Relaxed structures from a DFT study of Nb on Ti's site in free-standing monolayer TiS3

They can include metastable forms and reference structures, such as a clean host or a free molecule. Learned potentials proposed many of the starting structures, and made any amorphous part.

A slab (NbS144Ti47, charge +2, net moment 1 μB), relaxed in r2SCAN+rVV10:
192
Lattice="20.407 0 0 0 20.027 0 0 0 22" pbc="T T F"
S 0 1.482 8.162
S 3.407 1.486 8.157
S 6.805 1.481 8.163
S 10.204 1.481 8.163
S 13.602 1.481 8.164
S 17 1.486 8.158
S 0 3.513 8.181
S 3.404 3.518 8.168
S 6.804 3.514 8.164
S 10.204 3.514 8.164
S 13.604 3.514 8.164
S 17.004 3.518 8.169
S 0 6.486 8.174
S 3.401 6.487 8.173
S 6.802 6.487 8.171
S 10.204 6.487 8.17
S 13.605 6.487 8.171
S 17.006 6.487 8.173
S 0 8.518 8.177
S 3.399 8.519 8.175
S 6.801 8.519 8.171
S 10.204 8.519 8.17
S 13.606 8.519 8.171
S 17.008 8.519 8.175
S 0 11.491 8.178
S 3.399 11.491 8.175
S 6.801 11.49 8.171
S 10.204 11.49 8.17
S 13.606 11.491 8.171
S 17.008 11.491 8.175
S 0.001 13.523 8.174
S 3.401 13.522 8.174
S 6.802 13.522 8.171
S 10.204 13.522 8.17
S 13.605 13.522 8.171
S 17.007 13.522 8.173
S 0 16.496 8.18
S 3.403 16.491 8.169
S 6.804 16.495 8.165
S 10.203 16.495 8.165
S 13.603 16.495 8.165
S 17.003 16.49 8.17
S 0.001 18.527 8.162
S 3.408 18.523 8.157
S 6.806 18.528 8.164
S 10.204 18.528 8.163
S 13.603 18.528 8.164
S 17 18.523 8.157
Ti 1.715 2.501 9.657
Ti 5.113 2.499 9.661
Ti 8.507 2.498 9.661
Ti 11.9 2.498 9.661
Ti 15.295 2.499 9.662
Ti 18.692 2.501 9.658
Ti 1.701 7.502 9.672
Ti 5.104 7.503 9.669
Ti 8.504 7.503 9.667
Ti 11.903 7.503 9.667
Ti 15.304 7.503 9.669
Ti 18.706 7.502 9.672
Ti 1.702 12.508 9.672
Ti 5.104 12.506 9.669
Ti 8.504 12.506 9.667
Ti 11.904 12.506 9.667
Ti 15.304 12.506 9.669
Ti 18.706 12.508 9.672
Ti 1.715 17.508 9.658
Ti 5.113 17.51 9.662
Ti 8.507 17.511 9.662
Ti 11.901 17.512 9.662
Ti 15.295 17.51 9.662
Ti 18.692 17.508 9.658
S 1.714 20.018 10.538
S 18.691 20.018 10.539
S 1.699 4.99 10.575
S 5.104 4.996 10.569
S 8.504 4.997 10.567
S 11.903 4.997 10.567
S 15.304 4.996 10.569
S 18.708 4.99 10.575
S 1.701 10.005 10.574
S 5.103 10.005 10.572
S 8.504 10.005 10.571
S 11.904 10.005 10.571
S 15.305 10.005 10.572
S 18.707 10.005 10.574
S 1.699 15.019 10.575
S 5.104 15.013 10.569
S 8.504 15.012 10.568
S 11.903 15.012 10.568
S 15.304 15.013 10.569
S 18.709 15.019 10.575
S 5.099 20.018 10.556
S 8.502 20.018 10.559
S 11.904 20.018 10.559
S 15.307 20.018 10.557
S 0 2.478 11.436
S 3.408 2.488 11.433
S 6.806 2.492 11.432
S 10.204 2.493 11.431
S 13.601 2.492 11.432
S 17 2.489 11.433
S 0 7.498 11.442
S 3.403 7.499 11.439
S 6.804 7.5 11.436
S 10.204 7.501 11.435
S 13.603 7.501 11.436
S 17.004 7.499 11.439
S 0 12.511 11.443
S 3.403 12.51 11.439
S 6.804 12.509 11.436
S 10.204 12.509 11.435
S 13.603 12.509 11.436
S 17.004 12.51 11.439
S 0.001 17.531 11.436
S 3.408 17.52 11.434
S 6.806 17.518 11.432
S 10.204 17.517 11.432
S 13.602 17.518 11.432
S 17 17.521 11.434
Ti 0 5.013 12.348
Ti 3.408 5.002 12.338
Ti 6.807 5 12.337
Ti 10.204 5 12.336
Ti 13.6 5.001 12.337
Ti 17 5.003 12.339
Ti 0 10.005 12.343
Ti 3.403 10.004 12.341
Ti 6.804 10.005 12.34
Ti 10.204 10.005 12.339
Ti 13.603 10.005 12.34
Ti 17.004 10.005 12.341
Ti 0 14.996 12.348
Ti 3.408 15.007 12.339
Ti 6.807 15.009 12.337
Ti 10.204 15.01 12.336
Ti 13.601 15.009 12.337
Ti 17 15.007 12.339
Nb 0.001 20.018 12.304
Ti 3.445 20.018 12.33
Ti 6.82 20.018 12.33
Ti 10.204 20.018 12.331
Ti 13.588 20.019 12.33
Ti 16.963 20.018 12.33
S 1.721 1.009 13.842
S 5.109 1.008 13.83
S 8.505 1.008 13.828
S 11.902 1.008 13.829
S 15.298 1.009 13.831
S 18.688 1.01 13.843
S 1.7 3.985 13.834
S 5.103 3.983 13.834
S 8.504 3.982 13.834
S 11.903 3.983 13.833
S 15.304 3.984 13.834
S 18.706 3.986 13.835
S 1.707 6.017 13.843
S 5.106 6.015 13.835
S 8.505 6.015 13.834
S 11.903 6.015 13.834
S 15.302 6.016 13.835
S 18.702 6.017 13.843
S 1.701 8.988 13.838
S 5.103 8.989 13.837
S 8.504 8.989 13.836
S 11.904 8.989 13.836
S 15.304 8.989 13.837
S 18.706 8.989 13.838
S 1.702 11.02 13.839
S 5.103 11.021 13.837
S 8.504 11.021 13.836
S 11.904 11.021 13.836
S 15.304 11.021 13.837
S 18.706 11.02 13.839
S 1.706 13.991 13.843
S 5.107 13.994 13.836
S 8.505 13.995 13.834
S 11.903 13.995 13.834
S 15.302 13.994 13.836
S 18.702 13.992 13.843
S 1.701 16.023 13.836
S 5.103 16.026 13.835
S 8.504 16.027 13.834
S 11.903 16.027 13.834
S 15.304 16.026 13.835
S 18.706 16.023 13.835
S 1.72 18.999 13.843
S 5.109 19.001 13.831
S 8.504 19.001 13.829
S 11.902 19.001 13.828
S 15.298 19.002 13.831
S 18.687 18.999 13.842

A slab (NbS144Ti47, charge +1), relaxed in r2SCAN+rVV10:
192
Lattice="20.407 0 0 0 20.027 0 0 0 22" pbc="T T F"
S -0.002 1.481 8.163
S 3.404 1.485 8.158
S 6.804 1.479 8.168
S 10.203 1.477 8.169
S 13.603 1.477 8.169
S 17 1.482 8.162
S 0.003 3.513 8.175
S 3.406 3.518 8.166
S 6.806 3.512 8.165
S 10.205 3.511 8.165
S 13.605 3.511 8.163
S 17.006 3.515 8.164
S 0 6.483 8.16
S 3.4 6.485 8.159
S 6.801 6.483 8.16
S 10.203 6.483 8.159
S 13.604 6.482 8.159
S 17.006 6.482 8.161
S 0 8.516 8.158
S 3.4 8.517 8.158
S 6.801 8.516 8.155
S 10.203 8.516 8.154
S 13.605 8.515 8.154
S 17.007 8.515 8.155
S -0.001 11.493 8.156
S 3.399 11.493 8.153
S 6.801 11.493 8.153
S 10.203 11.493 8.152
S 13.605 11.492 8.153
S 17.007 11.491 8.155
S 0 13.525 8.157
S 3.401 13.526 8.158
S 6.802 13.526 8.156
S 10.203 13.526 8.156
S 13.605 13.525 8.156
S 17.006 13.524 8.156
S 0 16.498 8.169
S 3.402 16.495 8.158
S 6.804 16.499 8.16
S 10.204 16.5 8.161
S 13.603 16.499 8.161
S 17.001 16.493 8.162
S 0.004 18.53 8.158
S 3.408 18.528 8.159
S 6.806 18.533 8.166
S 10.205 18.533 8.167
S 13.605 18.532 8.165
S 17.003 18.527 8.157
Ti 1.715 2.503 9.658
Ti 5.113 2.499 9.664
Ti 8.507 2.497 9.666
Ti 11.901 2.497 9.665
Ti 15.295 2.499 9.665
Ti 18.692 2.502 9.659
Ti 1.701 7.502 9.657
Ti 5.104 7.503 9.656
Ti 8.504 7.503 9.655
Ti 11.903 7.502 9.655
Ti 15.302 7.502 9.656
Ti 18.705 7.502 9.657
Ti 1.701 12.507 9.655
Ti 5.104 12.507 9.653
Ti 8.504 12.507 9.653
Ti 11.903 12.507 9.653
Ti 15.302 12.506 9.653
Ti 18.705 12.507 9.654
Ti 1.715 17.507 9.655
Ti 5.113 17.51 9.661
Ti 8.507 17.513 9.663
Ti 11.901 17.513 9.663
Ti 15.295 17.511 9.662
Ti 18.692 17.507 9.654
S 5.101 10.005 10.548
S 8.502 10.005 10.547
S 11.904 10.004 10.547
S 15.305 10.004 10.548
S 1.712 20.019 10.534
S 18.693 20.017 10.535
S 1.697 4.991 10.564
S 5.102 4.995 10.558
S 8.503 4.996 10.556
S 11.904 4.996 10.556
S 15.305 4.995 10.558
S 18.709 4.989 10.563
S 1.7 10.005 10.55
S 18.707 10.004 10.55
S 1.698 15.02 10.559
S 5.102 15.014 10.554
S 8.503 15.013 10.553
S 11.904 15.013 10.553
S 15.305 15.014 10.554
S 18.71 15.02 10.559
S 5.098 20.019 10.555
S 8.5 20.018 10.559
S 11.905 20.018 10.559
S 15.308 20.018 10.556
S 0 2.478 11.438
S 3.406 2.49 11.435
S 6.804 2.491 11.436
S 10.204 2.492 11.436
S 13.603 2.491 11.436
S 17.002 2.488 11.435
S 0 7.498 11.428
S 3.401 7.499 11.426
S 6.802 7.5 11.425
S 10.203 7.501 11.425
S 13.604 7.5 11.425
S 17.005 7.499 11.425
S 0 12.511 11.426
S 3.401 12.511 11.423
S 6.802 12.509 11.422
S 10.203 12.509 11.422
S 13.604 12.509 11.422
S 17.005 12.51 11.423
S 0.001 17.53 11.433
S 3.406 17.522 11.432
S 6.805 17.518 11.433
S 10.205 17.517 11.434
S 13.604 17.518 11.433
S 17.004 17.521 11.431
Ti 0 5.017 12.337
Ti 3.408 5.005 12.328
Ti 6.807 5.002 12.327
Ti 10.204 5.002 12.326
Ti 13.6 5.002 12.326
Ti 17 5.006 12.328
Ti -0.001 10.005 12.321
Ti 3.403 10.005 12.319
Ti 6.803 10.005 12.317
Ti 10.203 10.005 12.317
Ti 13.602 10.005 12.317
Ti 17.003 10.005 12.318
Ti 0 14.992 12.333
Ti 3.408 15.004 12.324
Ti 6.807 15.007 12.322
Ti 10.204 15.008 12.322
Ti 13.601 15.007 12.322
Ti 17 15.004 12.323
Nb 0.003 20.017 12.301
Ti 3.445 20.019 12.327
Ti 6.82 20.018 12.33
Ti 10.205 20.018 12.33
Ti 13.591 20.018 12.329
Ti 16.966 20.017 12.327
S 1.717 1.007 13.848
S 5.105 1.009 13.832
S 8.505 1.008 13.83
S 11.906 1.008 13.83
S 15.306 1.007 13.831
S 18.692 1.009 13.843
S 1.698 3.99 13.828
S 5.1 3.989 13.831
S 8.502 3.987 13.828
S 11.903 3.986 13.827
S 15.304 3.987 13.828
S 18.705 3.992 13.83
S 1.708 6.023 13.833
S 5.106 6.022 13.823
S 8.505 6.02 13.822
S 11.904 6.02 13.822
S 15.304 6.02 13.824
S 18.703 6.025 13.831
S 1.7 8.988 13.816
S 5.101 8.99 13.818
S 8.502 8.989 13.816
S 11.903 8.989 13.816
S 15.304 8.988 13.816
S 18.705 8.989 13.818
S 1.7 11.02 13.819
S 5.101 11.023 13.815
S 8.502 11.022 13.815
S 11.903 11.022 13.815
S 15.304 11.021 13.817
S 18.706 11.021 13.817
S 1.706 13.983 13.824
S 5.104 13.989 13.82
S 8.504 13.99 13.819
S 11.904 13.989 13.819
S 15.304 13.987 13.819
S 18.703 13.985 13.826
S 1.7 16.015 13.829
S 5.102 16.022 13.824
S 8.503 16.023 13.823
S 11.904 16.023 13.824
S 15.306 16.021 13.824
S 18.706 16.017 13.825
S 1.718 18.995 13.839
S 5.103 19 13.829
S 8.503 19 13.828
S 11.903 19 13.828
S 15.302 18.999 13.828
S 18.692 18.997 13.844

A slab (NbS144Ti47, net moment 1 μB), relaxed in r2SCAN+rVV10:
192
Lattice="20.407 0 0 0 20.027 0 0 0 22" pbc="T T F"
S -0.001 1.479 8.146
S 3.405 1.483 8.141
S 17.001 1.483 8.142
S 0.001 3.514 8.148
S 3.408 3.518 8.148
S 17.001 3.517 8.147
S 0 16.495 8.15
S 3.407 16.492 8.149
S 17 16.491 8.149
S 0.001 18.53 8.147
S 3.406 18.526 8.144
S 17.002 18.526 8.143
S 6.802 1.477 8.153
S 10.203 1.477 8.153
S 13.604 1.477 8.153
S 6.806 3.511 8.152
S 10.204 3.511 8.154
S 13.602 3.511 8.152
S 0 6.485 8.154
S 3.4 6.486 8.154
S 6.802 6.484 8.154
S 10.204 6.484 8.153
S 13.605 6.484 8.154
S 17.007 6.485 8.155
S 0 8.52 8.156
S 3.4 8.52 8.156
S 6.802 8.519 8.154
S 10.204 8.519 8.154
S 13.605 8.519 8.154
S 17.007 8.52 8.155
S 0 11.49 8.156
S 3.4 11.491 8.156
S 6.802 11.491 8.155
S 10.204 11.491 8.155
S 13.605 11.491 8.155
S 17.007 11.49 8.156
S 0 13.525 8.156
S 3.401 13.525 8.157
S 6.802 13.525 8.155
S 10.204 13.526 8.155
S 13.606 13.525 8.155
S 17.007 13.524 8.156
S 6.805 16.497 8.154
S 10.203 16.497 8.156
S 13.602 16.497 8.154
S 6.803 18.532 8.154
S 10.204 18.532 8.154
S 13.605 18.532 8.154
Ti 1.71 2.498 9.638
Ti 18.697 2.498 9.638
Ti 1.71 17.511 9.64
Ti 18.697 17.511 9.64
Ti 5.106 2.494 9.652
Ti 8.505 2.493 9.655
Ti 11.903 2.493 9.654
Ti 15.301 2.495 9.652
Ti 1.701 7.502 9.655
Ti 5.103 7.502 9.655
Ti 8.503 7.501 9.654
Ti 11.904 7.501 9.654
Ti 15.305 7.502 9.655
Ti 18.707 7.502 9.655
Ti 1.701 12.508 9.657
Ti 5.103 12.508 9.656
Ti 8.503 12.508 9.655
Ti 11.904 12.508 9.655
Ti 15.305 12.508 9.656
Ti 18.707 12.508 9.657
Ti 5.106 17.515 9.654
Ti 8.505 17.516 9.656
Ti 11.903 17.516 9.656
Ti 15.301 17.515 9.654
S 1.697 4.996 10.548
S 5.101 4.997 10.546
S 8.503 4.998 10.547
S 11.905 4.998 10.547
S 15.306 4.997 10.546
S 18.71 4.996 10.548
S 5.101 10.005 10.549
S 8.503 10.005 10.548
S 11.904 10.005 10.548
S 15.306 10.005 10.549
S 1.697 15.014 10.55
S 5.101 15.012 10.548
S 8.503 15.011 10.549
S 11.905 15.011 10.549
S 15.306 15.012 10.548
S 18.71 15.014 10.55
S 1.728 20.018 10.513
S 5.106 20.018 10.546
S 8.505 20.018 10.549
S 11.903 20.018 10.549
S 15.302 20.018 10.546
S 18.679 20.018 10.513
S 1.7 10.005 10.551
S 18.707 10.005 10.551
S 0 2.481 11.418
S 3.395 2.494 11.417
S 6.8 2.496 11.421
S 10.204 2.496 11.422
S 13.608 2.496 11.421
S 17.012 2.494 11.418
S 0 7.501 11.424
S 3.401 7.5 11.422
S 6.802 7.501 11.421
S 10.204 7.501 11.421
S 13.605 7.501 11.421
S 17.006 7.501 11.422
S 0 12.509 11.425
S 3.401 12.509 11.423
S 6.802 12.508 11.423
S 10.204 12.508 11.423
S 13.605 12.508 11.423
S 17.006 12.509 11.423
S 0 17.528 11.419
S 3.395 17.515 11.419
S 6.8 17.513 11.422
S 10.204 17.513 11.423
S 13.608 17.513 11.422
S 17.012 17.515 11.419
Ti 0 5.009 12.319
Ti 3.404 4.999 12.313
Ti 6.804 4.996 12.314
Ti 10.204 4.996 12.315
Ti 13.604 4.996 12.314
Ti 17.004 4.999 12.313
Ti 0 10.004 12.318
Ti 3.402 10.004 12.316
Ti 6.803 10.004 12.316
Ti 10.204 10.004 12.316
Ti 13.604 10.004 12.316
Ti 17.005 10.004 12.316
Ti 0 15 12.321
Ti 3.404 15.011 12.315
Ti 6.804 15.013 12.316
Ti 10.204 15.013 12.316
Ti 13.604 15.013 12.316
Ti 17.004 15.01 12.315
Nb 0 20.018 12.296
Ti 3.4 20.018 12.315
Ti 6.798 20.018 12.314
Ti 10.204 20.018 12.317
Ti 13.609 20.018 12.314
Ti 17.008 20.018 12.314
S 5.101 1.008 13.819
S 8.502 1.008 13.818
S 11.906 1.008 13.818
S 15.308 1.007 13.818
S 1.698 3.981 13.808
S 5.099 3.979 13.813
S 8.502 3.979 13.815
S 11.905 3.979 13.815
S 15.307 3.979 13.813
S 18.708 3.982 13.809
S 1.704 6.015 13.822
S 5.103 6.014 13.815
S 8.503 6.014 13.815
S 11.905 6.014 13.815
S 15.305 6.014 13.815
S 18.704 6.016 13.821
S 1.701 8.986 13.817
S 5.102 8.987 13.816
S 8.503 8.987 13.816
S 11.904 8.987 13.816
S 15.305 8.987 13.816
S 18.706 8.987 13.817
S 1.701 11.021 13.819
S 5.102 11.021 13.817
S 8.503 11.022 13.816
S 11.904 11.021 13.816
S 15.305 11.021 13.817
S 18.706 11.021 13.818
S 1.704 13.992 13.822
S 5.103 13.995 13.817
S 8.503 13.995 13.817
S 11.905 13.995 13.817
S 15.305 13.995 13.816
S 18.704 13.993 13.823
S 1.699 16.026 13.812
S 5.1 16.03 13.815
S 8.502 16.03 13.816
S 11.905 16.03 13.816
S 15.307 16.03 13.815
S 18.708 16.027 13.811
S 5.1 19.003 13.819
S 8.501 19.002 13.819
S 11.906 19.002 13.819
S 15.307 19.002 13.819
S 1.716 1.007 13.858
S 18.691 1.008 13.857
S 1.716 19.001 13.857
S 18.691 19.002 13.859

A slab (NbS144Ti47, charge +1), relaxed in HSE06:
192
Lattice="20.373 0 0 0 20.0266 0 0 0 22" pbc="T T F"
S -0.001 1.489 8.179
S 3.4 1.493 8.173
S 6.794 1.487 8.182
S 10.187 1.486 8.182
S 13.58 1.486 8.183
S 16.972 1.492 8.177
S 0.001 3.512 8.198
S 3.398 3.517 8.187
S 6.793 3.511 8.183
S 10.188 3.51 8.183
S 13.582 3.511 8.184
S 16.977 3.516 8.188
S 0 6.492 8.197
S 3.394 6.493 8.196
S 6.79 6.492 8.193
S 10.187 6.492 8.192
S 13.583 6.492 8.194
S 16.979 6.492 8.197
S 0 8.516 8.201
S 3.394 8.516 8.199
S 6.79 8.516 8.194
S 10.187 8.516 8.193
S 13.584 8.515 8.194
S 16.98 8.515 8.198
S 0 11.493 8.202
S 3.393 11.493 8.198
S 6.79 11.493 8.195
S 10.187 11.493 8.194
S 13.584 11.493 8.195
S 16.98 11.493 8.199
S 0.001 13.516 8.198
S 3.394 13.517 8.198
S 6.791 13.517 8.194
S 10.187 13.517 8.193
S 13.583 13.517 8.194
S 16.98 13.517 8.197
S 0 16.496 8.2
S 3.397 16.492 8.187
S 6.792 16.497 8.184
S 10.187 16.498 8.184
S 13.581 16.497 8.185
S 16.975 16.493 8.189
S 0.002 18.519 8.179
S 3.403 18.516 8.176
S 6.794 18.521 8.183
S 10.188 18.522 8.183
S 13.581 18.522 8.183
S 16.973 18.517 8.176
Ti 1.712 2.502 9.662
Ti 5.105 2.501 9.668
Ti 8.493 2.498 9.668
Ti 11.881 2.498 9.669
Ti 15.269 2.501 9.669
Ti 18.661 2.502 9.664
Ti 1.699 7.504 9.683
Ti 5.096 7.504 9.68
Ti 8.49 7.504 9.678
Ti 11.884 7.504 9.678
Ti 15.278 7.504 9.68
Ti 18.675 7.504 9.683
Ti 1.699 12.505 9.684
Ti 5.096 12.505 9.681
Ti 8.49 12.505 9.679
Ti 11.884 12.505 9.679
Ti 15.278 12.505 9.681
Ti 18.675 12.505 9.684
Ti 1.713 17.506 9.664
Ti 5.105 17.507 9.669
Ti 8.493 17.51 9.669
Ti 11.881 17.51 9.67
Ti 15.269 17.508 9.67
Ti 18.661 17.507 9.664
S 1.71 20.018 10.534
S 18.661 20.017 10.536
S 1.694 4.988 10.58
S 5.094 4.995 10.572
S 8.489 4.996 10.569
S 11.884 4.996 10.57
S 15.28 4.994 10.573
S 18.679 4.988 10.58
S 1.697 10.004 10.583
S 5.093 10.004 10.579
S 8.489 10.004 10.577
S 11.885 10.004 10.577
S 15.281 10.004 10.579
S 18.676 10.004 10.583
S 1.695 15.021 10.582
S 5.094 15.014 10.574
S 8.489 15.013 10.571
S 11.884 15.013 10.571
S 15.28 15.014 10.574
S 18.679 15.021 10.582
S 5.09 20.018 10.554
S 8.487 20.017 10.558
S 11.885 20.018 10.559
S 15.282 20.018 10.557
S 0.001 2.472 11.43
S 3.401 2.487 11.428
S 6.793 2.491 11.428
S 10.187 2.491 11.429
S 13.58 2.491 11.429
S 16.973 2.487 11.43
S 0 7.497 11.443
S 3.396 7.497 11.439
S 6.792 7.499 11.437
S 10.187 7.5 11.436
S 13.581 7.499 11.438
S 16.977 7.498 11.44
S 0 12.511 11.444
S 3.397 12.511 11.441
S 6.792 12.509 11.438
S 10.187 12.509 11.437
S 13.581 12.509 11.438
S 16.977 12.511 11.441
S 0.001 17.537 11.431
S 3.401 17.522 11.429
S 6.794 17.518 11.429
S 10.187 17.517 11.429
S 13.58 17.518 11.43
S 16.974 17.522 11.43
Ti 0 5.017 12.343
Ti 3.402 5.003 12.332
Ti 6.796 4.999 12.329
Ti 10.187 4.999 12.329
Ti 13.577 5 12.33
Ti 16.971 5.003 12.333
Ti 0 10.004 12.342
Ti 3.398 10.004 12.338
Ti 6.793 10.004 12.336
Ti 10.187 10.004 12.335
Ti 13.58 10.004 12.336
Ti 16.975 10.004 12.339
Ti 0.001 14.992 12.344
Ti 3.403 15.006 12.334
Ti 6.796 15.009 12.331
Ti 10.187 15.01 12.33
Ti 13.577 15.009 12.331
Ti 16.971 15.006 12.334
Nb 0.001 20.018 12.289
Ti 3.439 20.019 12.315
Ti 6.808 20.018 12.318
Ti 10.187 20.018 12.32
Ti 13.566 20.018 12.319
Ti 16.935 20.018 12.318
S 1.714 1.005 13.816
S 5.097 1.004 13.806
S 8.49 1.004 13.806
S 11.884 1.004 13.807
S 15.276 1.004 13.808
S 18.66 1.006 13.815
S 1.696 3.99 13.815
S 5.093 3.986 13.815
S 8.489 3.985 13.814
S 11.883 3.985 13.814
S 15.278 3.986 13.815
S 18.676 3.991 13.817
S 1.705 6.013 13.826
S 5.098 6.01 13.816
S 8.491 6.009 13.815
S 11.883 6.009 13.815
S 15.276 6.01 13.818
S 18.671 6.014 13.826
S 1.699 8.991 13.823
S 5.095 8.992 13.822
S 8.49 8.992 13.82
S 11.884 8.992 13.82
S 15.279 8.992 13.821
S 18.674 8.992 13.824
S 1.699 11.015 13.825
S 5.095 11.016 13.822
S 8.49 11.016 13.82
S 11.884 11.016 13.82
S 15.279 11.016 13.822
S 18.675 11.016 13.824
S 1.705 13.993 13.825
S 5.098 13.999 13.819
S 8.491 14 13.816
S 11.883 13.999 13.816
S 15.276 13.998 13.818
S 18.671 13.995 13.827
S 1.697 16.017 13.82
S 5.095 16.022 13.816
S 8.49 16.024 13.815
S 11.884 16.023 13.815
S 15.278 16.022 13.817
S 18.675 16.018 13.818
S 1.715 19.003 13.814
S 5.097 19.005 13.805
S 8.489 19.005 13.806
S 11.883 19.005 13.807
S 15.275 19.005 13.807
S 18.66 19.004 13.816

A slab (NbS144Ti47, net moment 1 μB), relaxed in HSE06:
192
Lattice="20.373 0 0 0 20.0266 0 0 0 22" pbc="T T F"
S 3.401 1.488 8.15
S 16.972 18.522 8.15
S -0.001 1.481 8.156
S 6.79 1.481 8.164
S 10.186 1.482 8.161
S 13.582 1.481 8.164
S 16.971 1.487 8.15
S 0.001 3.507 8.155
S 3.401 3.513 8.158
S 6.792 3.506 8.162
S 10.187 3.507 8.163
S 13.581 3.506 8.162
S 16.973 3.512 8.157
S 0 6.489 8.159
S 3.395 6.49 8.159
S 6.79 6.488 8.161
S 10.186 6.488 8.16
S 13.582 6.488 8.161
S 16.978 6.489 8.16
S 0 8.514 8.161
S 3.395 8.514 8.161
S 6.791 8.513 8.16
S 10.186 8.513 8.161
S 13.582 8.513 8.16
S 16.979 8.514 8.161
S 0 11.494 8.161
S 3.395 11.495 8.16
S 6.791 11.496 8.16
S 10.186 11.496 8.16
S 13.582 11.496 8.16
S 16.978 11.494 8.161
S 0 13.519 8.159
S 3.395 13.519 8.16
S 6.791 13.521 8.16
S 10.187 13.521 8.16
S 13.583 13.521 8.16
S 16.978 13.519 8.159
S 0 16.501 8.155
S 3.401 16.497 8.157
S 6.792 16.503 8.162
S 10.187 16.502 8.163
S 13.581 16.503 8.162
S 16.972 16.497 8.157
S 0 18.527 8.155
S 3.402 18.522 8.15
S 6.791 18.528 8.163
S 10.187 18.527 8.161
S 13.583 18.528 8.164
Ti 1.705 2.494 9.633
Ti 5.095 2.493 9.65
Ti 8.49 2.493 9.649
Ti 11.883 2.493 9.649
Ti 15.278 2.493 9.649
Ti 18.668 2.494 9.633
Ti 1.697 7.501 9.646
Ti 5.094 7.501 9.647
Ti 8.489 7.501 9.647
Ti 11.884 7.501 9.647
Ti 15.279 7.501 9.646
Ti 18.676 7.501 9.646
Ti 1.697 12.507 9.646
Ti 5.094 12.508 9.646
Ti 8.489 12.508 9.647
Ti 11.884 12.508 9.647
Ti 15.279 12.508 9.646
Ti 18.676 12.507 9.646
Ti 1.705 17.514 9.633
Ti 5.095 17.516 9.649
Ti 8.49 17.516 9.649
Ti 11.883 17.516 9.649
Ti 15.278 17.516 9.65
Ti 18.668 17.514 9.632
S 1.694 4.997 10.54
S 5.092 4.997 10.541
S 8.488 4.998 10.542
S 11.885 4.998 10.542
S 15.281 4.997 10.541
S 18.679 4.996 10.54
S 1.697 10.004 10.542
S 5.093 10.004 10.541
S 8.489 10.004 10.541
S 11.884 10.004 10.541
S 15.28 10.004 10.541
S 18.676 10.004 10.542
S 1.694 15.012 10.539
S 5.092 15.012 10.54
S 8.488 15.011 10.542
S 11.885 15.011 10.542
S 15.281 15.012 10.541
S 18.679 15.012 10.539
S 1.74 20.018 10.504
S 5.099 20.018 10.547
S 8.492 20.018 10.545
S 11.881 20.018 10.545
S 15.274 20.018 10.547
S 18.634 20.017 10.504
S 0 2.48 11.402
S 3.385 2.496 11.401
S 6.788 2.497 11.404
S 10.187 2.497 11.405
S 13.585 2.497 11.404
S 16.988 2.496 11.401
S 0 7.501 11.404
S 3.395 7.501 11.402
S 6.79 7.501 11.403
S 10.187 7.501 11.403
S 13.583 7.501 11.402
S 16.978 7.501 11.402
S 0 12.508 11.404
S 3.395 12.508 11.402
S 6.79 12.508 11.402
S 10.186 12.507 11.403
S 13.583 12.508 11.402
S 16.978 12.508 11.402
S 0 17.529 11.401
S 3.386 17.513 11.401
S 6.788 17.512 11.404
S 10.187 17.512 11.405
S 13.585 17.512 11.404
S 16.988 17.513 11.401
Ti 0 5.007 12.299
Ti 3.396 4.997 12.295
Ti 6.791 4.996 12.298
Ti 10.187 4.997 12.298
Ti 13.582 4.996 12.298
Ti 16.977 4.998 12.295
Ti 0 10.004 12.298
Ti 3.396 10.004 12.297
Ti 6.791 10.004 12.297
Ti 10.186 10.004 12.297
Ti 13.582 10.004 12.297
Ti 16.977 10.004 12.297
Ti 0 15.001 12.299
Ti 3.396 15.012 12.294
Ti 6.791 15.013 12.297
Ti 10.187 15.012 12.298
Ti 13.582 15.013 12.297
Ti 16.977 15.011 12.294
Nb 0 20.017 12.293
Ti 3.368 20.018 12.301
Ti 6.782 20.018 12.298
Ti 10.187 20.018 12.301
Ti 13.591 20.018 12.298
Ti 17.005 20.017 12.301
S 5.091 1.002 13.784
S 8.487 1.003 13.786
S 11.886 1.003 13.786
S 15.283 1.001 13.784
S 18.655 1.001 13.848
S 1.694 3.986 13.776
S 5.089 3.984 13.783
S 8.488 3.985 13.785
S 11.885 3.985 13.785
S 15.283 3.983 13.782
S 18.678 3.986 13.777
S 1.7 6.01 13.788
S 5.093 6.009 13.782
S 8.489 6.01 13.783
S 11.885 6.01 13.784
S 15.281 6.009 13.783
S 18.674 6.011 13.787
S 1.698 8.991 13.783
S 5.093 8.992 13.783
S 8.489 8.992 13.783
S 11.884 8.992 13.783
S 15.28 8.992 13.783
S 18.675 8.992 13.784
S 1.698 11.016 13.785
S 5.093 11.017 13.783
S 8.489 11.017 13.783
S 11.884 11.017 13.783
S 15.28 11.017 13.783
S 18.675 11.017 13.784
S 1.7 13.997 13.786
S 5.092 14 13.782
S 8.488 13.999 13.783
S 11.885 13.999 13.784
S 15.281 14 13.782
S 18.674 13.998 13.787
S 1.694 16.022 13.778
S 5.09 16.025 13.782
S 8.488 16.024 13.784
S 11.885 16.024 13.784
S 15.283 16.025 13.782
S 18.678 16.023 13.776
S 1.719 19.007 13.848
S 5.09 19.007 13.783
S 8.487 19.006 13.786
S 11.886 19.006 13.786
S 15.282 19.006 13.783
S 1.717 1 13.85
S 18.655 19.008 13.85
